Relaxed structures from a DFT study of Al on Ru's site paired with one Ru vacancy in RuAl (Pm-3m)

They can include metastable forms and reference structures, such as a clean host or a free molecule. Learned potentials proposed many of the starting structures, and made any amorphous part.

A periodic cell (Al55Ru52), relaxed in r2SCAN:
107
Lattice="8.9491 8.9491 0 8.9491 0 8.9491 8.9491 -8.9491 0" pbc="T T T"
Ru 8.96 -6.124 -0.001
Ru 2.999 -2.96 -0.001
Ru 5.967 -2.969 -0.001
Ru 11.924 -2.987 -0.001
Ru 14.905 -2.99 -0.001
Ru 15.015 0 -0.001
Ru 11.924 2.986 -0.001
Ru 14.906 2.99 -0.001
Al 7.467 -4.489 1.478
Al 10.432 -4.499 1.482
Al 13.426 -4.48 1.488
Al 4.495 -1.503 1.502
Al 7.468 -1.495 1.494
Al 10.439 -1.484 1.483
Al 13.423 -1.486 1.485
Al 4.495 1.503 1.502
Al 7.468 1.494 1.494
Al 10.439 1.484 1.483
Al 13.423 1.486 1.485
Al 7.467 4.489 1.478
Al 10.432 4.498 1.482
Al 13.426 4.48 1.489
Al 10.517 -7.392 1.558
Al 16.299 -1.586 1.585
Al 16.299 1.586 1.586
Al 10.517 7.391 1.557
Ru 17.908 0 2.827
Ru 8.948 -5.96 2.988
Ru 11.953 -5.955 2.994
Ru 5.983 -2.989 2.988
Ru 8.955 -2.978 2.977
Ru 11.922 -2.975 2.974
Ru 14.884 -3.016 3.014
Ru 2.999 0 2.96
Ru 5.967 0 2.968
Ru 8.954 0 2.998
Ru 11.924 0 2.986
Ru 14.906 0 2.989
Ru 5.983 2.989 2.988
Ru 8.955 2.978 2.977
Ru 11.922 2.975 2.974
Ru 14.884 3.015 3.014
Ru 8.948 5.96 2.988
Ru 11.953 5.955 2.993
Al 19.381 -1.484 4.45
Al 13.426 -7.46 4.469
Al 10.443 -4.475 4.474
Al 13.399 -4.475 4.474
Al 16.427 -4.475 4.474
Al 7.466 -1.48 4.488
Al 10.432 -1.484 4.497
Al 13.427 -1.49 4.478
Al 16.416 -1.48 4.459
Al 7.466 1.479 4.488
Al 10.432 1.483 4.497
Al 13.426 1.489 4.479
Al 16.416 1.479 4.459
Al 19.381 1.484 4.45
Al 10.443 4.474 4.473
Al 13.399 4.474 4.473
Al 16.427 4.475 4.473
Al 13.426 7.459 4.468
Ru 14.884 -5.934 5.933
Ru 17.903 0 5.949
Ru 14.884 5.934 5.933
Ru 8.948 -2.989 5.959
Ru 11.953 -2.994 5.954
Ru 14.932 -2.989 5.959
Ru 17.904 -2.978 5.97
Ru 20.871 -2.975 5.973
Ru 11.948 -0.001 5.987
Ru 14.917 0 5.979
Ru 20.873 0 5.962
Ru 23.854 0 5.958
Ru 8.948 2.989 5.959
Ru 11.952 2.994 5.954
Ru 14.932 2.989 5.959
Ru 17.904 2.978 5.97
Ru 20.871 2.975 5.974
Ru 8.959 0 6.121
Al 16.299 -7.363 7.362
Al 10.517 -1.558 7.39
Al 13.444 -1.503 7.446
Al 13.444 1.503 7.444
Al 10.517 1.557 7.39
Al 16.299 7.363 7.362
Al 13.426 -4.469 7.459
Al 16.416 -4.489 7.469
Al 19.381 -4.499 7.465
Al 16.417 -1.495 7.454
Al 19.388 -1.484 7.464
Al 22.372 -1.486 7.463
Al 16.417 1.494 7.453
Al 19.389 1.484 7.464
Al 22.372 1.486 7.463
Al 13.426 4.469 7.459
Al 16.416 4.489 7.469
Al 19.381 4.498 7.465
Ru 17.903 -2.999 8.948
Ru 14.921 0 8.948
Ru 17.897 0 8.948
Ru 20.879 0 8.948
Al 26.688 0 8.948
Ru 11.948 2.96 8.948
Ru 14.917 2.969 8.948
Ru 17.903 2.998 8.948
Ru 17.908 6.123 8.948

A periodic cell (Al55Ru52), relaxed in r2SCAN:
107
Lattice="8.9491 8.9491 0 8.9491 0 8.9491 8.9491 -8.9491 0" pbc="T T T"
Ru 5.968 -5.968 0
Ru 11.927 -2.978 0.005
Ru 5.964 0.007 0.005
Ru 8.947 0.002 0
Ru 8.943 2.985 0.005
Al 7.464 -4.475 1.484
Al 10.43 -4.491 1.484
Al 13.429 -4.48 1.483
Al 4.469 -1.481 1.482
Al 7.463 -1.5 1.484
Al 10.429 -1.479 1.484
Al 13.441 -1.481 1.484
Al 4.452 1.486 1.485
Al 7.459 1.49 1.488
Al 10.45 1.486 1.484
Al 13.424 1.486 1.484
Al 7.464 4.497 1.484
Al 10.43 4.481 1.482
Al 13.433 4.465 1.482
Al 10.529 -7.384 1.564
Al 16.333 -1.579 1.563
Al 16.339 1.559 1.557
Al 10.52 7.38 1.567
Ru 17.901 -0.002 2.879
Ru 8.947 -5.968 2.979
Ru 11.956 -5.928 3.019
Ru 5.968 -2.976 2.979
Ru 8.963 -2.979 2.988
Ru 11.925 -2.976 2.974
Ru 14.879 -3.007 3.018
Ru 5.973 0 2.975
Ru 8.943 0.007 2.983
Ru 11.928 -0.014 2.988
Ru 14.918 0.002 2.979
Ru 5.971 2.979 2.978
Ru 8.95 2.976 2.975
Ru 11.926 2.981 2.979
Ru 14.896 3.002 3
Ru 11.957 5.941 3.001
Ru 8.953 5.962 2.987
Ru 11.937 8.945 2.987
Al 13.429 -7.464 4.469
Al 10.438 -4.473 4.474
Al 13.402 -4.452 4.495
Al 16.414 -4.479 4.468
Al 7.466 -1.481 4.479
Al 10.43 -1.481 4.476
Al 13.423 -1.489 4.474
Al 16.412 -1.481 4.456
Al 19.391 -1.493 4.471
Al 7.464 1.486 4.496
Al 10.43 1.483 4.479
Al 13.434 1.483 4.463
Al 16.413 1.486 4.472
Al 19.38 1.487 4.456
Al 10.437 4.481 4.479
Al 13.421 4.477 4.475
Al 16.415 4.465 4.463
Al 13.418 7.462 4.479
Ru 14.879 -5.929 5.941
Ru 11.957 3.003 5.939
Ru 14.896 5.941 5.939
Ru 8.953 -2.995 5.952
Ru 14.923 -2.975 5.972
Ru 17.892 -2.978 5.97
Ru 20.877 -2.978 5.969
Ru 11.944 -0.005 5.953
Ru 14.909 -0.014 5.969
Ru 17.901 -0.003 5.955
Ru 20.876 0.007 5.97
Ru 8.953 2.989 5.96
Ru 14.917 2.981 5.971
Ru 17.912 2.99 5.969
Ru 20.874 2.977 5.972
Ru 14.91 8.945 5.96
Ru 8.967 -0.018 6.074
Al 10.578 -1.629 7.319
Al 16.333 -7.384 7.369
Al 16.413 1.486 7.447
Al 10.52 1.569 7.377
Al 16.33 7.379 7.378
Al 13.422 -4.473 7.458
Al 16.413 -4.491 7.467
Al 19.391 -4.476 7.455
Al 13.421 -1.481 7.467
Al 16.413 -1.479 7.468
Al 19.391 -1.492 7.455
Al 22.375 -1.493 7.455
Al 13.418 1.484 7.466
Al 19.378 1.485 7.467
Al 22.389 1.487 7.466
Al 13.418 4.481 7.46
Al 16.415 4.481 7.467
Al 19.379 4.478 7.466
Ru 17.902 -6.069 8.945
Ru 11.944 -2.994 8.944
Ru 14.908 -2.978 8.933
Ru 17.901 -2.992 8.945
Al 8.973 -0.022 8.924
Ru 11.823 -0.017 8.93
Ru 20.891 -0.003 8.944
Ru 23.966 -0.003 8.945
Ru 11.937 2.989 8.943
Ru 14.922 2.976 8.947
Ru 20.877 2.99 8.933
Ru 14.91 5.961 8.944
Ru 17.916 6.076 8.929

A periodic cell (Al55Ru52), relaxed in r2SCAN:
107
Lattice="8.9491 8.9491 0 8.9491 0 8.9491 8.9491 -8.9491 0" pbc="T T T"
Al 7.462 -4.49 1.49
Al 10.441 -4.48 1.478
Al 13.42 -4.47 1.471
Al 4.465 -1.488 1.488
Al 7.461 -1.481 1.489
Al 10.441 -1.491 1.477
Al 13.43 -1.491 1.478
Al 4.466 1.482 1.488
Al 7.464 1.486 1.471
Al 10.431 1.489 1.489
Al 13.44 1.488 1.49
Al 7.468 4.484 1.488
Al 10.438 4.485 1.488
Al 13.425 4.473 1.48
Al 10.513 -7.384 1.577
Al 16.334 -1.563 1.577
Al 16.33 1.569 1.561
Al 10.529 7.37 1.569
Ru 17.897 0.002 2.888
Ru 8.949 -5.962 2.986
Ru 11.957 -5.94 3
Ru 5.957 -2.979 2.962
Ru 8.953 -2.977 2.972
Ru 11.927 -2.977 2.978
Ru 14.89 -3.008 3
Ru 2.987 -0.013 2.974
Ru 5.977 0.006 2.98
Ru 8.949 0.001 2.987
Ru 11.927 -0.003 2.972
Ru 14.911 0.001 2.986
Ru 5.974 2.976 2.973
Ru 8.944 2.973 2.979
Ru 11.929 2.993 2.962
Ru 14.897 3.002 3.01
Ru 11.96 5.939 3.008
Ru 8.963 5.963 2.974
Al 13.413 -7.465 4.473
Al 10.427 -4.481 4.472
Al 13.432 -4.482 4.47
Al 16.415 -4.463 4.473
Al 7.462 -1.498 4.481
Al 10.431 -1.482 4.482
Al 13.431 -1.477 4.472
Al 16.411 -1.498 4.465
Al 19.381 -1.482 4.463
Al 7.465 1.485 4.485
Al 10.448 1.488 4.481
Al 13.413 1.484 4.472
Al 16.414 1.485 4.461
Al 19.397 1.488 4.465
Al 10.427 4.468 4.473
Al 13.432 4.467 4.475
Al 16.416 4.486 4.472
Al 13.431 7.472 4.473
Ru 14.897 -5.947 5.935
Ru 11.96 -3.01 5.937
Ru 11.957 3.009 5.945
Ru 14.89 5.941 5.945
Ru 8.963 -2.987 5.971
Ru 14.906 -2.979 5.983
Ru 17.902 -2.977 5.974
Ru 20.876 -2.977 5.967
Ru 5.962 0.001 5.959
Ru 11.937 -0.013 5.971
Ru 14.926 0.006 5.966
Ru 17.898 0 5.958
Ru 20.876 -0.003 5.974
Ru 8.949 2.988 5.959
Ru 14.923 2.976 5.972
Ru 17.893 2.973 5.966
Ru 20.878 2.993 5.983
Ru 8.947 0.002 6.058
Al 16.33 -7.38 7.384
Al 10.53 -1.579 7.376
Al 10.513 1.565 7.369
Al 16.334 7.386 7.369
Al 13.425 -4.476 7.466
Al 16.411 -4.49 7.455
Al 19.39 -4.48 7.467
Al 13.414 -1.489 7.458
Al 16.41 -1.481 7.456
Al 19.391 -1.492 7.468
Al 22.379 -1.491 7.467
Al 13.415 1.482 7.457
Al 16.413 1.486 7.474
Al 19.38 1.489 7.456
Al 22.389 1.488 7.455
Al 13.419 4.479 7.474
Al 16.417 4.484 7.457
Al 19.387 4.485 7.458
Ru 17.902 -6.073 8.947
Ru 14.901 -5.951 8.947
Ru 14.915 -2.978 8.947
Ru 17.891 -2.993 8.947
Ru 20.876 -2.978 8.947
Al 8.961 -0.011 8.947
Ru 11.81 -0.025 8.947
Ru 14.886 -0.015 8.947
Ru 17.901 -0.002 8.947
Ru 20.892 0.008 8.947
Ru 23.971 -0.003 8.947
Ru 11.933 2.971 8.947
Ru 14.921 2.978 8.947
Ru 17.914 3.013 8.947
Ru 20.877 2.984 8.947
Ru 14.927 5.966 8.947
Ru 17.924 6.089 8.947

A periodic cell (Al55Ru52), relaxed in r2SCAN:
107
Lattice="8.9491 8.9491 0 8.9491 0 8.9491 8.9491 -8.9491 0" pbc="T T T"
Ru 8.938 -2.996 -0.001
Ru 11.933 -2.984 0.007
Ru 5.948 0.004 0.003
Ru 8.95 -0.001 0.007
Ru 11.945 0.011 -0.001
Ru 2.988 2.964 0.003
Ru 5.967 2.982 0.003
Ru 8.946 3.001 0.003
Ru 5.986 5.961 0.003
Al 10.511 -7.42 1.546
Al 7.452 -4.482 1.479
Al 10.44 -4.482 1.48
Al 13.425 -4.475 1.481
Al 16.369 -1.562 1.546
Al 7.452 -1.494 1.48
Al 10.441 -1.492 1.477
Al 13.431 -1.49 1.48
Al 4.514 -1.422 1.546
Al 4.44 1.455 1.466
Al 7.458 1.491 1.481
Al 10.443 1.497 1.48
Al 13.431 1.497 1.479
Al 16.359 1.539 1.528
Al 10.371 4.435 1.546
Al 13.473 4.425 1.527
Al 7.494 4.509 1.466
Al 10.441 7.457 1.678
Ru 17.876 0.022 2.938
Ru 11.956 5.942 2.937
Ru 8.956 -5.964 2.975
Ru 11.96 -5.942 2.997
Ru 5.97 -2.978 2.975
Ru 8.951 -2.983 2.975
Ru 11.929 -2.98 2.985
Ru 14.891 -3.011 2.996
Ru 17.897 -2.986 2.99
Ru 5.992 0.026 2.996
Ru 8.954 -0.005 2.985
Ru 11.932 -0.002 2.975
Ru 14.913 -0.006 2.975
Ru 20.884 0.001 2.99
Ru 5.967 2.982 2.983
Ru 8.923 2.957 2.996
Ru 11.927 2.979 2.975
Ru 14.916 2.982 3.01
Al 13.417 -7.466 4.476
Al 10.443 -4.47 4.484
Al 16.415 -4.468 4.476
Al 13.376 -4.427 4.526
Al 7.464 -1.491 4.484
Al 10.441 -1.493 4.473
Al 13.419 -1.494 4.484
Al 16.408 -1.499 4.47
Al 19.391 -1.493 4.481
Al 7.507 1.442 4.526
Al 10.44 1.485 4.484
Al 13.408 1.474 4.473
Al 16.407 1.491 4.456
Al 19.397 1.49 4.47
Al 10.435 4.474 4.47
Al 13.425 4.473 4.456
Al 16.424 4.49 4.473
Al 13.424 7.463 4.47
Ru 14.916 -5.967 5.913
Ru 14.94 0.03 5.942
Ru 11.964 3.006 5.942
Ru 17.868 2.958 5.942
Ru 14.892 5.934 5.942
Ru 8.964 -2.969 5.959
Ru 14.917 -2.978 5.968
Ru 17.899 -2.984 5.976
Ru 11.918 -0.016 5.959
Ru 17.899 -0.001 5.965
Ru 20.882 -0.001 5.976
Ru 8.956 2.983 5.968
Ru 14.916 2.982 5.973
Ru 20.876 2.981 5.968
Ru 11.933 5.965 5.965
Ru 14.915 8.942 5.968
Ru 11.858 -2.909 6.128
Ru 9.025 -0.076 6.127
Al 16.353 -7.404 7.386
Al 13.479 -4.53 7.386
Al 13.512 -1.403 7.382
Al 10.53 1.578 7.382
Al 19.302 4.386 7.382
Al 16.32 7.368 7.382
Al 16.401 -4.482 7.463
Al 19.395 -4.477 7.465
Al 16.405 -1.488 7.465
Al 19.39 -1.492 7.467
Al 22.376 -1.497 7.465
Al 13.409 1.475 7.458
Al 16.413 1.485 7.474
Al 19.386 1.493 7.465
Al 22.38 1.497 7.463
Al 13.418 4.48 7.475
Al 16.423 4.49 7.458
Al 11.836 -2.887 8.826
Al 9.047 -0.098 8.825
Ru 17.905 -6.056 8.945
Ru 14.916 -5.967 8.942
Ru 14.827 -2.978 8.945
Ru 11.757 -0.176 8.877
Ru 23.954 -0.007 8.945
Ru 20.876 3.071 8.945
Ru 18.074 6.141 8.877
